Relaxed structures from a DFT study of a neutral Mg atom on Ga's site in clean GaN(11-20)

They can include metastable forms and reference structures, such as a clean host or a free molecule. Learned potentials proposed many of the starting structures, and made any amorphous part.

A slab (Ga63H16MgN64, net moment 1 μB), relaxed in r2SCAN+rVV10 with the first 32 atoms held:
144
Lattice="11.0051 0 0 0 10.3482 0 0 0 25" pbc="T T F"
H 1.093 2.071 6
H 6.595 2.071 6
H 4.41 4.658 6
H 9.912 4.658 6
H 1.093 7.245 6
H 6.595 7.245 6
H 4.41 9.832 6
H 9.912 9.832 6
H 4.145 2.281 6.458
H 9.648 2.281 6.458
H 1.357 4.868 6.458
H 6.86 4.868 6.458
H 4.145 7.455 6.458
H 9.648 7.455 6.458
H 1.357 10.042 6.458
H 6.86 10.042 6.458
Ga 3.668 0 7.284
Ga 9.171 0 7.284
N 3.668 1.949 7.284
N 9.171 1.949 7.284
Ga 1.834 2.587 7.284
Ga 7.337 2.587 7.284
N 1.834 4.536 7.284
N 7.337 4.536 7.284
Ga 3.668 5.174 7.284
Ga 9.171 5.174 7.284
N 3.668 7.123 7.284
N 9.171 7.123 7.284
Ga 1.834 7.761 7.284
Ga 7.337 7.761 7.284
N 1.834 9.71 7.284
N 7.337 9.71 7.284
Ga 0.894 0.03 8.865
Ga 6.396 0.03 8.866
N 0.936 1.974 8.891
N 6.439 1.974 8.891
Ga 4.609 2.617 8.865
Ga 10.111 2.617 8.865
N 4.566 4.562 8.892
N 10.069 4.562 8.891
Ga 0.894 5.203 8.865
Ga 6.396 5.203 8.866
N 0.936 7.149 8.891
N 6.439 7.149 8.893
Ga 4.609 7.79 8.865
Ga 10.111 7.791 8.865
N 4.566 9.735 8.892
N 10.068 9.735 8.892
N 1.826 4.564 10.449
Ga 3.66 0.028 10.473
Ga 9.162 0.028 10.472
N 3.678 1.977 10.451
N 9.18 1.977 10.45
Ga 1.843 2.615 10.471
Ga 7.345 2.615 10.472
N 7.327 4.565 10.452
Ga 3.661 5.2 10.475
Ga 9.162 5.201 10.472
N 3.678 7.151 10.451
N 9.18 7.151 10.451
Ga 1.843 7.788 10.471
Ga 7.346 7.788 10.473
N 1.825 9.738 10.451
N 7.328 9.737 10.453
Ga 0.913 0.027 12.046
Ga 6.416 0.027 12.048
Ga 4.59 2.614 12.046
Ga 10.092 2.614 12.046
Ga 0.915 5.199 12.046
Ga 4.59 7.787 12.045
Ga 10.092 7.787 12.046
N 0.921 1.975 12.055
N 6.424 1.975 12.055
N 4.582 4.563 12.059
N 10.084 4.563 12.055
Ga 6.416 5.198 12.053
N 0.922 7.149 12.055
N 6.424 7.149 12.06
N 4.582 9.736 12.058
N 10.083 9.736 12.057
Ga 3.668 0.027 13.648
Ga 9.17 0.026 13.648
N 3.671 1.975 13.635
N 9.17 1.975 13.635
Ga 1.836 2.612 13.645
Ga 7.335 2.62 13.647
N 1.841 4.561 13.629
N 7.329 4.568 13.642
Ga 9.166 5.194 13.648
N 3.672 7.146 13.634
N 9.174 7.147 13.638
Ga 1.838 7.786 13.643
Ga 7.34 7.781 13.648
N 1.834 9.735 13.636
N 7.335 9.732 13.64
Ga 3.677 5.193 13.66
Ga 0.912 0.029 15.213
Ga 6.41 0.03 15.212
N 0.927 1.977 15.232
N 6.425 1.973 15.23
Ga 4.589 2.62 15.216
Ga 10.095 2.617 15.21
N 10.097 4.566 15.223
Ga 0.925 5.2 15.208
N 0.935 7.154 15.234
N 6.425 7.151 15.245
Ga 4.589 7.785 15.205
Ga 10.103 7.79 15.208
N 4.574 9.735 15.239
N 10.078 9.74 15.238
N 4.574 4.567 15.253
Ga 6.421 5.185 15.266
N 3.661 1.96 16.817
N 9.169 1.966 16.826
Ga 7.352 2.638 16.844
N 1.834 4.56 16.819
N 7.364 4.557 16.813
Ga 9.152 5.187 16.845
N 3.678 7.138 16.826
N 9.176 7.146 16.827
Ga 7.367 7.79 16.828
N 1.835 9.724 16.833
N 7.332 9.737 16.844
Ga 3.648 0.028 16.865
Ga 9.157 0.027 16.871
Ga 1.85 2.618 16.864
Ga 3.683 5.176 16.93
Ga 1.852 7.777 16.867
Ga 0.735 0.152 18.203
Ga 6.235 0.202 18.201
Ga 10.264 2.74 18.197
Ga 4.707 2.77 18.219
Ga 0.741 5.311 18.201
Ga 4.73 7.93 18.183
Ga 10.286 7.909 18.193
N 0.925 1.961 18.412
N 6.415 2.014 18.415
N 10.063 4.552 18.425
N 0.939 7.124 18.418
N 6.395 7.103 18.366
N 4.58 9.736 18.431
N 10.074 9.715 18.421
N 4.501 4.551 18.499
Mg 6.409 5.075 18.534

A slab (Ga63H16MgN64, net moment 1 μB), relaxed in r2SCAN+rVV10 with the first 32 atoms held:
144
Lattice="11.0051 0 0 0 10.3482 0 0 0 25" pbc="T T F"
H 1.093 2.071 6
H 6.595 2.071 6
H 4.41 4.658 6
H 9.912 4.658 6
H 1.093 7.245 6
H 6.595 7.245 6
H 4.41 9.832 6
H 9.912 9.832 6
H 4.145 2.281 6.458
H 9.648 2.281 6.458
H 1.357 4.868 6.458
H 6.86 4.868 6.458
H 4.145 7.455 6.458
H 9.648 7.455 6.458
H 1.357 10.042 6.458
H 6.86 10.042 6.458
Ga 3.668 0 7.284
Ga 9.171 0 7.284
N 3.668 1.949 7.284
N 9.171 1.949 7.284
Ga 1.834 2.587 7.284
Ga 7.337 2.587 7.284
N 1.834 4.536 7.284
N 7.337 4.536 7.284
Ga 3.668 5.174 7.284
Ga 9.171 5.174 7.284
N 3.668 7.123 7.284
N 9.171 7.123 7.284
Ga 1.834 7.761 7.284
Ga 7.337 7.761 7.284
N 1.834 9.71 7.284
N 7.337 9.71 7.284
Ga 0.893 0.03 8.865
Ga 6.397 0.03 8.866
N 0.936 1.974 8.89
N 6.44 1.974 8.891
Ga 4.609 2.616 8.864
Ga 10.111 2.616 8.866
N 4.566 4.561 8.891
N 10.068 4.562 8.892
Ga 0.893 5.204 8.865
Ga 6.397 5.204 8.866
N 0.936 7.148 8.891
N 6.439 7.149 8.892
Ga 4.609 7.791 8.864
Ga 10.111 7.791 8.866
N 4.566 9.735 8.892
N 10.068 9.736 8.892
N 3.677 1.977 10.449
N 3.677 7.151 10.45
Ga 3.66 0.028 10.472
Ga 9.162 0.027 10.474
N 9.18 1.977 10.453
Ga 1.842 2.614 10.471
Ga 7.347 2.615 10.472
N 1.825 4.564 10.451
N 7.328 4.564 10.453
Ga 3.66 5.201 10.472
Ga 9.162 5.201 10.474
N 9.18 7.151 10.452
Ga 1.842 7.789 10.471
Ga 7.345 7.788 10.473
N 1.825 9.738 10.451
N 7.327 9.737 10.453
Ga 0.91 0.027 12.045
Ga 6.418 0.029 12.05
Ga 4.593 2.612 12.042
Ga 0.91 5.201 12.044
Ga 4.591 7.788 12.042
Ga 10.089 7.787 12.049
N 0.917 1.975 12.052
N 6.428 1.977 12.054
Ga 10.087 2.613 12.052
N 4.583 4.561 12.055
N 10.082 4.562 12.06
Ga 6.418 5.198 12.052
N 0.919 7.15 12.054
N 6.424 7.148 12.057
N 4.583 9.737 12.058
N 10.081 9.737 12.06
Ga 3.665 0.027 13.646
N 3.661 1.975 13.624
N 9.176 1.977 13.648
Ga 1.836 2.615 13.636
N 1.833 4.564 13.633
N 7.333 4.561 13.645
Ga 3.669 5.199 13.643
N 3.668 7.148 13.63
N 9.171 7.145 13.64
Ga 1.832 7.785 13.643
Ga 7.338 7.786 13.647
N 1.831 9.734 13.634
N 7.337 9.732 13.64
Ga 9.169 0.027 13.654
Ga 7.331 2.606 13.664
Ga 9.169 5.193 13.656
Ga 0.906 0.03 15.209
Ga 6.404 0.036 15.209
N 0.949 1.979 15.227
N 6.39 1.953 15.211
Ga 4.601 2.616 15.19
Ga 10.105 2.61 15.234
N 4.579 4.569 15.233
N 10.079 4.568 15.246
Ga 0.907 5.201 15.21
Ga 6.425 5.21 15.232
N 0.924 7.152 15.231
N 6.427 7.17 15.237
Ga 4.59 7.79 15.202
Ga 10.091 7.789 15.216
N 4.567 9.736 15.242
N 10.077 9.734 15.239
N 3.683 1.967 16.82
N 1.837 4.552 16.825
N 7.338 4.642 16.849
Ga 3.647 5.198 16.847
N 3.652 7.135 16.807
N 9.18 7.162 16.846
N 1.827 9.734 16.826
Ga 3.641 0.018 16.86
Ga 9.185 0.036 16.885
N 9.281 1.943 16.853
Ga 1.852 2.606 16.859
Mg 7.406 2.628 16.867
Ga 9.157 5.206 16.888
Ga 1.838 7.788 16.857
Ga 7.353 7.779 16.872
N 7.343 9.744 16.85
Ga 6.216 0.003 18.245
Ga 0.753 0.161 18.223
Ga 10.331 2.734 18.207
Ga 4.666 2.777 18.226
Ga 0.75 5.328 18.207
Ga 6.248 5.364 18.199
Ga 4.715 7.878 18.198
Ga 10.284 7.918 18.218
N 6.282 1.87 18.433
N 10.097 4.543 18.431
N 4.568 4.584 18.429
N 0.947 7.137 18.42
N 6.409 7.18 18.442
N 4.514 9.691 18.436
N 10.092 9.725 18.447
N 1.006 1.966 18.455

A slab (Ga63H16MgN64, net moment 1 μB), relaxed in r2SCAN+rVV10 with the first 32 atoms held:
144
Lattice="11.0051 0 0 0 10.3482 0 0 0 25" pbc="T T F"
H 1.093 2.071 6
H 6.595 2.071 6
H 4.41 4.658 6
H 9.912 4.658 6
H 1.093 7.245 6
H 6.595 7.245 6
H 4.41 9.832 6
H 9.912 9.832 6
H 4.145 2.281 6.458
H 9.648 2.281 6.458
H 1.357 4.868 6.458
H 6.86 4.868 6.458
H 4.145 7.455 6.458
H 9.648 7.455 6.458
H 1.357 10.042 6.458
H 6.86 10.042 6.458
Ga 3.668 0 7.284
Ga 9.171 0 7.284
N 3.668 1.949 7.284
N 9.171 1.949 7.284
Ga 1.834 2.587 7.284
Ga 7.337 2.587 7.284
N 1.834 4.536 7.284
N 7.337 4.536 7.284
Ga 3.668 5.174 7.284
Ga 9.171 5.174 7.284
N 3.668 7.123 7.284
N 9.171 7.123 7.284
Ga 1.834 7.761 7.284
Ga 7.337 7.761 7.284
N 1.834 9.71 7.284
N 7.337 9.71 7.284
Ga 0.894 0.029 8.866
Ga 6.397 0.029 8.866
N 0.937 1.974 8.892
N 6.44 1.973 8.891
Ga 4.61 2.616 8.866
Ga 10.11 2.616 8.868
N 4.565 4.561 8.89
N 10.07 4.561 8.89
Ga 0.895 5.203 8.866
Ga 6.396 5.205 8.861
N 0.937 7.149 8.892
N 6.439 7.15 8.891
Ga 4.609 7.791 8.866
Ga 10.11 7.79 8.867
N 4.566 9.735 8.892
N 10.068 9.735 8.893
N 1.83 4.563 10.448
N 7.326 4.564 10.433
Ga 3.662 0.026 10.475
Ga 9.162 0.027 10.475
N 3.678 1.975 10.452
N 9.18 1.976 10.455
Ga 1.844 2.614 10.474
Ga 7.343 2.617 10.475
Ga 3.665 5.2 10.476
Ga 9.161 5.197 10.475
N 3.678 7.149 10.451
N 9.181 7.149 10.453
Ga 1.844 7.788 10.473
Ga 7.345 7.785 10.476
N 1.826 9.737 10.452
N 7.328 9.735 10.451
Ga 0.914 0.024 12.048
Ga 6.416 0.024 12.047
Ga 4.591 2.614 12.05
N 10.098 4.562 12.049
Ga 0.916 5.201 12.043
N 0.923 1.972 12.058
N 6.421 1.967 12.055
Ga 10.093 2.615 12.052
N 4.581 4.562 12.058
Ga 6.431 5.191 12.053
N 6.427 7.148 12.059
N 0.923 7.15 12.057
Ga 4.592 7.779 12.05
Ga 10.091 7.784 12.051
N 4.581 9.73 12.058
N 10.085 9.733 12.058
Ga 3.666 0.02 13.648
N 3.667 1.965 13.634
N 9.184 1.966 13.645
Ga 7.345 2.619 13.644
N 7.382 4.531 13.566
N 1.816 4.56 13.632
Ga 9.167 5.188 13.647
N 3.668 7.146 13.639
N 9.176 7.146 13.641
N 1.829 9.731 13.64
N 7.34 9.747 13.635
Ga 9.175 0.021 13.653
Ga 1.834 2.612 13.651
Ga 3.665 5.187 13.664
Ga 1.835 7.779 13.652
Ga 7.333 7.785 13.663
Ga 0.91 0.023 15.218
Ga 6.417 0.025 15.22
N 0.929 1.975 15.244
Ga 4.582 2.618 15.219
Ga 10.092 2.613 15.226
N 4.494 4.532 15.244
Ga 0.909 5.191 15.224
Mg 6.431 5.166 15.239
N 0.926 7.145 15.242
N 6.435 7.224 15.249
Ga 4.607 7.782 15.214
Ga 10.09 7.776 15.224
N 4.571 9.747 15.241
N 10.077 9.731 15.247
N 6.435 1.985 15.251
N 10.074 4.564 15.255
N 3.666 1.953 16.843
N 1.825 4.549 16.847
N 3.664 7.131 16.827
N 9.175 7.135 16.85
N 1.833 9.72 16.832
N 7.342 9.733 16.846
Ga 3.65 0.01 16.873
Ga 9.162 0.014 16.885
N 9.182 1.958 16.851
Ga 1.851 2.604 16.879
Ga 7.361 2.602 16.907
Ga 3.652 5.176 16.857
Ga 9.164 5.182 16.916
Ga 1.85 7.774 16.871
Ga 7.347 7.771 16.869
N 7.386 4.518 16.957
Ga 0.744 0.133 18.216
Ga 6.231 0.114 18.22
Ga 4.759 2.718 18.218
Ga 10.281 2.726 18.227
Ga 0.76 5.318 18.235
Ga 6.26 5.292 18.239
Ga 4.756 7.879 18.206
Ga 10.275 7.899 18.219
N 0.942 1.942 18.43
N 6.416 1.923 18.436
N 4.571 4.534 18.424
N 0.942 7.132 18.431
N 6.425 7.12 18.429
N 4.562 9.692 18.423
N 10.081 9.709 18.434
N 10.11 4.535 18.459

A slab (Ga63H16MgN64, net moment 1 μB), relaxed in r2SCAN+rVV10 with the first 32 atoms held:
144
Lattice="11.0051 0 0 0 10.3482 0 0 0 25" pbc="T T F"
H 1.093 2.071 6
H 6.595 2.071 6
H 4.41 4.658 6
H 9.912 4.658 6
H 1.093 7.245 6
H 6.595 7.245 6
H 4.41 9.832 6
H 9.912 9.832 6
H 4.145 2.281 6.458
H 9.648 2.281 6.458
H 1.357 4.868 6.458
H 6.86 4.868 6.458
H 4.145 7.455 6.458
H 9.648 7.455 6.458
H 1.357 10.042 6.458
H 6.86 10.042 6.458
Ga 3.668 0 7.284
Ga 9.171 0 7.284
N 3.668 1.949 7.284
N 9.171 1.949 7.284
Ga 1.834 2.587 7.284
Ga 7.337 2.587 7.284
N 1.834 4.536 7.284
N 7.337 4.536 7.284
Ga 3.668 5.174 7.284
Ga 9.171 5.174 7.284
N 3.668 7.123 7.284
N 9.171 7.123 7.284
Ga 1.834 7.761 7.284
Ga 7.337 7.761 7.284
N 1.834 9.71 7.284
N 7.337 9.71 7.284
Ga 0.893 0.029 8.867
Ga 6.398 0.03 8.868
N 0.933 1.973 8.888
N 6.44 1.973 8.879
Ga 4.61 2.614 8.866
Ga 10.107 2.616 8.869
N 4.565 4.56 8.891
N 10.068 4.561 8.891
Ga 0.893 5.203 8.866
Ga 6.397 5.201 8.869
N 0.936 7.148 8.892
N 6.439 7.147 8.89
Ga 4.609 7.79 8.867
Ga 10.109 7.789 8.868
N 4.566 9.735 8.893
N 10.068 9.734 8.892
N 3.665 1.975 10.442
N 7.331 9.73 10.448
Ga 3.659 0.027 10.475
Ga 9.162 0.028 10.477
N 9.181 1.976 10.455
Ga 1.84 2.616 10.468
Ga 7.335 2.608 10.48
N 1.824 4.564 10.451
N 7.326 4.562 10.452
Ga 3.662 5.198 10.475
Ga 9.161 5.194 10.478
N 3.676 7.148 10.451
N 9.181 7.144 10.453
Ga 1.842 7.786 10.474
Ga 7.345 7.786 10.473
N 1.824 9.734 10.452
Ga 0.913 0.025 12.049
Ga 6.409 0.028 12.043
N 6.378 1.941 11.991
Ga 4.592 2.606 12.04
Ga 4.586 7.783 12.049
Ga 10.094 7.783 12.048
N 0.94 1.972 12.052
Ga 10.098 2.604 12.063
N 4.578 4.56 12.058
N 10.087 4.56 12.06
Ga 0.913 5.195 12.051
Ga 6.422 5.202 12.063
N 0.925 7.144 12.06
N 6.419 7.161 12.054
N 4.57 9.726 12.061
N 10.088 9.726 12.053
N 9.264 1.939 13.645
N 3.672 1.969 13.644
N 1.832 4.554 13.643
N 7.335 4.631 13.641
N 3.669 7.138 13.642
N 9.181 7.157 13.642
N 1.829 9.73 13.644
N 7.335 9.739 13.645
Ga 3.667 0.019 13.653
Ga 9.185 0.028 13.655
Ga 1.837 2.603 13.655
Mg 7.345 2.593 13.661
Ga 3.67 5.186 13.652
Ga 9.157 5.197 13.653
Ga 1.834 7.78 13.653
Ga 7.338 7.781 13.653
Ga 0.913 0.023 15.225
Ga 6.405 0.021 15.233
Ga 4.592 2.602 15.231
Ga 10.107 2.602 15.211
N 4.572 4.56 15.248
N 10.082 4.56 15.244
Ga 0.912 5.192 15.221
Ga 6.419 5.197 15.207
N 0.931 7.144 15.246
Ga 4.586 7.779 15.22
Ga 10.097 7.781 15.221
N 4.563 9.725 15.246
N 6.382 1.938 15.337
N 0.949 1.973 15.26
N 6.425 7.16 15.252
N 10.083 9.726 15.253
N 9.175 1.961 16.842
N 1.834 4.548 16.844
N 7.338 4.548 16.84
N 3.666 7.131 16.843
N 9.171 7.131 16.839
N 1.834 9.719 16.845
N 7.343 9.716 16.848
Ga 3.651 0.012 16.879
Ga 9.16 0.013 16.877
N 3.659 1.959 16.856
Ga 1.849 2.601 16.892
Ga 7.357 2.6 16.879
Ga 3.654 5.183 16.878
Ga 9.159 5.183 16.873
Ga 1.847 7.773 16.88
Ga 7.354 7.772 16.88
Ga 0.735 0.134 18.22
Ga 6.245 0.122 18.221
Ga 4.764 2.722 18.215
Ga 10.268 2.724 18.218
Ga 0.734 5.311 18.217
Ga 6.242 5.309 18.211
Ga 4.763 7.895 18.213
Ga 10.265 7.898 18.215
N 0.927 1.945 18.44
N 6.434 1.942 18.444
N 4.575 4.533 18.433
N 10.071 4.535 18.431
N 0.927 7.121 18.43
N 6.431 7.12 18.43
N 4.574 9.707 18.43
N 10.072 9.708 18.433

A slab (Ga63H16MgN64, net moment 1 μB), relaxed in r2SCAN+rVV10 with the first 32 atoms held:
144
Lattice="11.0051 0 0 0 10.3482 0 0 0 25" pbc="T T F"
H 1.093 2.071 6
H 6.595 2.071 6
H 4.41 4.658 6
H 9.912 4.658 6
H 1.093 7.245 6
H 6.595 7.245 6
H 4.41 9.832 6
H 9.912 9.832 6
H 4.145 2.281 6.458
H 9.648 2.281 6.458
H 1.357 4.868 6.458
H 6.86 4.868 6.458
H 4.145 7.455 6.458
H 9.648 7.455 6.458
H 1.357 10.042 6.458
H 6.86 10.042 6.458
Ga 3.668 0 7.284
Ga 9.171 0 7.284
N 3.668 1.949 7.284
N 9.171 1.949 7.284
Ga 1.834 2.587 7.284
Ga 7.337 2.587 7.284
N 1.834 4.536 7.284
N 7.337 4.536 7.284
Ga 3.668 5.174 7.284
Ga 9.171 5.174 7.284
N 3.668 7.123 7.284
N 9.171 7.123 7.284
Ga 1.834 7.761 7.284
Ga 7.337 7.761 7.284
N 1.834 9.71 7.284
N 7.337 9.71 7.284
Ga 0.895 0.029 8.867
Ga 6.396 0.028 8.866
N 0.938 1.973 8.893
N 6.435 1.966 8.888
Ga 4.61 2.619 8.867
Ga 10.11 2.619 8.867
N 4.562 4.564 8.893
N 10.081 4.563 8.885
Ga 0.897 5.208 8.863
Ga 6.409 5.199 8.873
N 0.938 7.152 8.894
N 6.442 7.151 8.893
Ga 4.61 7.785 8.869
Ga 10.108 7.789 8.868
N 4.564 9.731 8.893
N 10.07 9.735 8.892
N 3.674 1.97 10.449
N 7.372 4.533 10.381
N 1.809 4.564 10.45
Ga 3.661 0.026 10.474
Ga 9.166 0.026 10.476
N 9.191 1.971 10.458
Ga 1.843 2.617 10.475
Ga 7.349 2.622 10.466
Ga 3.658 5.196 10.486
Ga 9.159 5.196 10.47
N 3.676 7.151 10.457
N 9.184 7.151 10.456
Ga 1.844 7.787 10.477
Ga 7.337 7.791 10.489
N 1.822 9.737 10.456
N 7.332 9.751 10.451
Ga 0.915 0.026 12.053
Ga 6.42 0.026 12.055
N 0.926 1.976 12.066
N 6.427 1.982 12.068
Ga 4.579 2.619 12.053
Ga 10.092 2.615 12.054
N 4.49 4.53 12.065
N 10.085 4.564 12.068
Ga 0.915 5.197 12.057
Mg 6.425 5.181 12.062
N 0.924 7.148 12.066
N 6.427 7.223 12.067
Ga 4.604 7.789 12.053
Ga 10.089 7.78 12.054
N 4.574 9.749 12.064
N 10.087 9.732 12.065
N 9.186 1.967 13.649
N 3.671 7.148 13.649
Ga 7.333 7.785 13.648
N 1.833 9.734 13.647
Ga 3.671 0.021 13.659
Ga 9.177 0.022 13.659
N 3.67 1.967 13.657
Ga 1.838 2.613 13.66
Ga 7.345 2.62 13.672
N 7.382 4.531 13.732
N 1.821 4.562 13.66
Ga 3.67 5.192 13.653
Ga 9.169 5.19 13.676
N 9.178 7.148 13.652
Ga 1.838 7.783 13.657
N 7.342 9.747 13.655
Ga 0.916 0.025 15.226
Ga 6.419 0.024 15.23
Ga 4.597 2.614 15.227
Ga 10.098 2.616 15.227
Ga 0.919 5.203 15.239
Ga 6.435 5.192 15.238
Ga 4.598 7.78 15.224
Ga 10.095 7.785 15.227
N 4.579 9.733 15.25
N 0.933 1.976 15.252
N 6.431 1.97 15.262
N 4.581 4.566 15.256
N 10.097 4.566 15.269
N 0.933 7.154 15.253
N 6.437 7.152 15.257
N 10.083 9.737 15.253
N 3.674 1.966 16.847
N 9.175 1.967 16.846
N 3.673 7.139 16.845
N 9.175 7.138 16.848
N 1.841 9.727 16.843
N 7.343 9.725 16.849
Ga 3.659 0.019 16.881
Ga 9.16 0.019 16.885
Ga 1.856 2.606 16.885
Ga 7.355 2.607 16.891
N 1.846 4.553 16.852
N 7.342 4.553 16.881
Ga 3.664 5.192 16.888
Ga 9.161 5.19 16.895
Ga 1.856 7.781 16.884
Ga 7.355 7.777 16.887
Ga 0.744 0.142 18.22
Ga 6.244 0.139 18.224
Ga 4.77 2.728 18.225
Ga 10.274 2.729 18.223
Ga 0.747 5.316 18.228
Ga 6.244 5.317 18.244
Ga 4.768 7.904 18.221
Ga 10.274 7.903 18.221
N 6.436 1.949 18.441
N 0.937 1.952 18.433
N 4.575 4.539 18.443
N 10.086 4.54 18.444
N 0.937 7.128 18.434
N 6.436 7.131 18.442
N 4.575 9.715 18.433
N 10.082 9.714 18.434
